Relaxed point defects in MgZr2O5 (Cmcm)

Each is one defect in a periodic cell, named by the atoms that it adds and removes. Nearby atoms may have rearranged, and its site needn't be the most stable one. Unless it was free, the lattice is the bulk crystal's, which may come from another functional.

One O vacancy (Mg10O49Zr20), relaxed in r2SCAN:
79
Lattice="0 -10.3751 0 0 0 10.4574 -9.9386 15.5627 0" pbc="T T T"
Zr -1.959 -6.602 0.72
O -1.987 -2.021 0.724
Zr -3.982 -1.428 0.725
Zr 0 -1.4 0.722
O -3.962 3.148 0.736
O -7.952 3.167 0.724
Zr -5.957 3.759 0.725
O -5.976 8.335 0.736
Zr -7.98 8.961 0.72
O 0 -9.849 1.186
O -1.903 -4.684 1.192
O -3.968 0.495 1.199
O -5.971 5.683 1.199
O -8.036 10.878 1.192
Mg 0 -8.483 2.636
Mg -1.968 -3.265 2.613
O -3.97 -2.406 2.615
O 0 -2.382 2.623
Mg -3.97 1.92 2.612
O -5.969 2.781 2.615
O -1.926 2.811 2.595
Mg -5.968 7.107 2.612
O -8.013 7.999 2.595
Mg -7.971 12.298 2.613
O -1.989 -4.677 4.042
O -3.962 0.501 4.038
O -5.977 5.688 4.038
O -7.949 10.886 4.042
O 0 -9.876 4.05
O 0 -7.211 4.536
Zr -1.98 -6.599 4.507
O -1.99 -2.022 4.519
Zr -3.98 -1.425 4.501
Zr 0 -1.424 4.518
O -7.949 3.166 4.519
O -3.963 3.157 4.479
Zr -5.959 3.763 4.501
O -5.976 8.345 4.479
Zr -7.958 8.964 4.507
O -3.985 -3.159 5.945
O -5.954 2.028 5.945
Zr 0 -8.954 5.957
Zr -1.994 -3.761 5.957
O 0 -3.166 5.958
Zr -3.97 1.416 5.952
O -1.989 2.025 5.951
Zr -5.968 6.604 5.952
O -7.95 7.212 5.951
Zr -7.945 11.801 5.957
O -1.994 -5.689 6.417
O -3.991 -0.506 6.417
O 0 -0.503 6.43
O -5.947 4.681 6.417
O -7.944 9.874 6.417
O 0 -7.962 7.834
Mg -1.99 -7.097 7.846
O -1.999 -2.789 7.844
Mg -3.984 -1.918 7.849
Mg 0 -1.926 7.849
O -7.94 2.398 7.844
Mg -5.954 3.27 7.849
Mg -7.949 8.465 7.846
O -3.968 2.392 7.851
O -5.971 7.579 7.851
O -1.999 -5.687 9.271
O -3.978 -0.501 9.275
O 0 -0.519 9.275
O -5.961 4.686 9.275
O -7.94 9.876 9.271
Zr 0 -8.948 9.703
Zr -1.982 -3.763 9.74
O -3.979 -3.168 9.747
O 0 -3.154 9.717
O -5.96 2.019 9.747
Zr -7.957 11.799 9.74
Zr -3.965 1.426 9.75
O -1.968 2.041 9.752
Zr -5.974 6.613 9.75
O -7.971 7.228 9.752
